Relaxed surfaces of YScLi2Se2S2 (R-3m)

Miller indices refer to the conventional cell with roughly a = 3.9 Å, c = 37.8 Å. A slab's termination, or an adsorbate's site, needn't be the most stable one. Unless it was free, the lattice is the bulk crystal's, which may come from another functional.

A (0001) slab (4 Li, 4 S, 2 Sc, 4 Se and 2 Y atoms), relaxed in r2SCAN with the first 6 atoms held:
16
Lattice="3.8834 0 0 0 6.7263 0 0 0 27.868" pbc="T T F"
S 0 0 12.293
S 1.942 3.363 12.293
Li 1.942 1.121 13.831
Li 0 4.484 13.831
Se 0 2.242 15.491
Se 1.942 5.605 15.491
Li 0 6.67 8.253
S 1.942 1.078 9.143
S 0 4.514 9.216
Y 0 2.273 10.712
Y 1.942 5.582 10.769
Sc 1.942 3.387 17.028
Sc 0 6.703 17.018
Se 0 4.503 18.546
Se 1.942 1.11 18.591
Li 0 2.282 19.546

A (01-18) slab (8 Li, 8 S, 4 Sc, 8 Se and 4 Y atoms), relaxed in r2SCAN:
32
Lattice="3.8834 0 0 0 15.4398 0 0 0 23.5728" pbc="T T F"
S 1.942 5.614 7.572
Se 1.942 13.283 7.575
S 1.942 1.851 7.652
Y 0 3.788 7.746
Se 1.942 9.599 7.697
Li 0 7.372 7.805
Sc 0 11.502 7.929
Li 0 15.197 7.862
Li 1.942 5.583 10.206
Li 1.942 13.405 10.284
Y 1.942 1.755 10.371
S 0 3.681 10.381
Se 0 7.583 10.45
Sc 1.942 9.459 10.389
S 0 15.281 10.445
Se 0 11.384 10.512
S 1.942 1.735 13.128
Se 1.942 5.632 13.061
Se 1.942 9.434 13.123
Sc 0 7.557 13.183
S 1.942 13.335 13.192
Y 0 15.261 13.202
Li 0 3.612 13.289
Li 0 11.433 13.367
Sc 1.942 5.514 15.644
Li 1.942 1.819 15.711
Li 1.942 9.644 15.768
Y 1.942 13.228 15.826
Se 0 7.417 15.876
S 0 15.165 15.921
Se 0 3.733 15.998
S 0 11.402 16.001

A (0001) slab (2 Li, 2 S, 1 Sc, 2 Se and 1 Y atoms), relaxed in r2SCAN with the first 4 atoms held:
8
Lattice="3.8834 0 0 -1.9417 3.3632 0 0 0 26.2079" pbc="T T F"
Y 0 2.242 10.74
S 0 0 12.293
Li 1.942 1.121 13.831
Se 0 2.242 15.491
Li 0 0 8.217
S 1.942 1.121 8.98
Sc 0 0 17.121
Se 1.942 1.121 18.543

A (0 1 -1 11) slab (20 Li, 20 S, 10 Sc, 20 Se and 10 Y atoms), relaxed in r2SCAN with the first 30 atoms held:
80
Lattice="7.7669 0 0 1.9417 17.6075 0 0 0 27.3029" pbc="T T F"
Se 3.883 13.932 11.541
Se 7.767 13.932 11.541
Sc 1.942 15.812 11.815
Sc 5.825 15.812 11.815
Se 1.942 0.084 12.089
Se 5.825 0.084 12.089
Li 3.883 2.054 12.451
Li 7.767 2.054 12.451
S 1.942 3.937 12.728
S 5.825 3.937 12.728
Y 3.883 5.83 13.015
Y 7.767 5.83 13.015
S 1.942 7.724 13.302
S 5.825 7.724 13.302
Li 3.883 9.606 13.579
Li 7.767 9.606 13.579
Se 1.942 11.577 13.942
Se 5.825 11.577 13.942
Sc 3.883 13.456 14.215
Sc 7.767 13.456 14.215
Se 1.942 15.336 14.489
Se 5.825 15.336 14.489
Li 3.883 17.306 14.852
Li 7.767 17.306 14.852
S 3.883 1.582 15.129
S 7.767 1.582 15.129
Y 1.942 3.475 15.416
Y 5.825 3.475 15.416
S 3.883 5.368 15.703
S 7.767 5.368 15.703
S 1.886 8.811 7.922
S 5.881 8.812 7.923
Li 7.767 7.328 7.952
Y 3.883 10.638 8.323
Y 7.767 10.717 8.402
S 1.969 12.497 8.461
S 5.798 12.497 8.46
Li 3.886 14.164 8.899
Li 7.762 14.212 8.912
Se 1.942 16.337 9.124
Se 5.826 16.338 9.127
Se 3.884 2.39 9.536
Se 7.768 2.404 9.547
Sc 1.937 0.584 9.566
Sc 5.831 0.585 9.566
Li 2 4.17 10.188
Li 5.768 4.17 10.188
S 7.767 6.273 10.247
S 3.883 6.244 10.353
Y 1.966 8.15 10.567
Y 5.801 8.15 10.566
S 3.883 10.078 10.905
S 7.767 10.067 10.958
Li 1.952 11.982 11.086
Li 5.814 11.981 11.087
Li 1.953 7.23 16.069
Li 5.814 7.23 16.069
Se 3.884 9.27 16.213
Se 7.767 9.254 16.234
Sc 1.912 11.163 16.642
Sc 5.855 11.163 16.642
Se 3.884 13.035 16.946
Se 7.767 13.031 16.889
Li 1.902 15.21 17.113
Li 5.864 15.21 17.113
S 3.883 16.846 17.622
S 7.767 16.853 17.617
Y 3.881 1.064 17.72
Y 7.769 1.065 17.72
S 1.941 2.955 18.098
S 5.825 2.953 18.098
Li 3.886 5.026 18.24
Li 7.768 5.033 18.248
Sc 3.884 8.657 18.716
Sc 7.768 8.67 18.747
Se 1.934 6.852 18.789
Se 5.835 6.852 18.789
Se 1.945 10.482 19.275
Se 5.823 10.481 19.275
Li 3.884 11.996 19.26

A (01-15) slab (16 Li, 16 S, 8 Sc, 16 Se and 8 Y atoms), relaxed in r2SCAN with the first 22 atoms held:
64
Lattice="7.7669 0 0 1.9417 13.7613 0 0 0 27.5861" pbc="T T F"
Se 3.883 1.599 11.868
Se 7.767 1.599 11.868
Li 3.883 13.387 12.215
Li 7.767 13.387 12.215
S 1.942 11.526 12.613
S 5.825 11.526 12.613
Y 3.883 9.652 13.004
Y 7.767 9.652 13.004
S 1.942 7.777 13.396
S 5.825 7.777 13.396
Li 3.883 5.916 13.793
Li 7.767 5.916 13.793
Se 1.942 3.943 14.141
Se 5.825 3.943 14.141
Sc 3.883 2.086 14.54
Sc 7.767 2.086 14.54
Se 1.942 0.229 14.939
Se 5.825 0.229 14.939
Li 1.942 12.017 15.287
Li 5.825 12.017 15.287
S 3.883 10.156 15.684
S 7.767 10.156 15.684
Se 1.928 6.496 7.906
Se 5.839 6.495 7.905
Li 7.766 7.968 8.147
Sc 7.768 4.821 8.613
Sc 3.882 4.892 8.602
Se 1.962 2.948 8.804
Se 5.805 2.947 8.803
Li 3.893 0.943 9.302
Li 7.753 0.936 9.309
S 3.882 12.925 9.464
S 7.767 12.904 9.467
Y 1.96 11.202 9.994
Y 5.806 11.203 9.995
S 7.766 9.259 10.213
S 3.883 9.277 10.288
Li 2.075 7.342 10.46
Li 5.692 7.343 10.459
Se 3.884 5.337 11.157
Se 7.767 5.323 11.159
Sc 1.936 3.439 11.465
Sc 5.831 3.439 11.466
Y 1.939 8.282 16.104
Y 5.828 8.28 16.102
S 3.883 6.422 16.476
S 7.767 6.386 16.48
Li 1.882 4.511 17.127
Li 5.884 4.513 17.127
Se 3.884 2.487 17.311
Se 7.765 2.476 17.253
Sc 1.916 0.566 17.488
Sc 5.85 0.562 17.488
Se 1.942 12.653 18.134
Se 5.824 12.684 18.137
Li 3.9 10.717 18.199
Li 7.754 10.664 18.229
S 1.902 8.814 18.77
S 5.865 8.816 18.769
Y 7.768 6.812 19.101
Y 3.883 6.961 19.085
Li 3.884 3.774 19.554
S 2 5.186 19.627
S 5.768 5.188 19.628
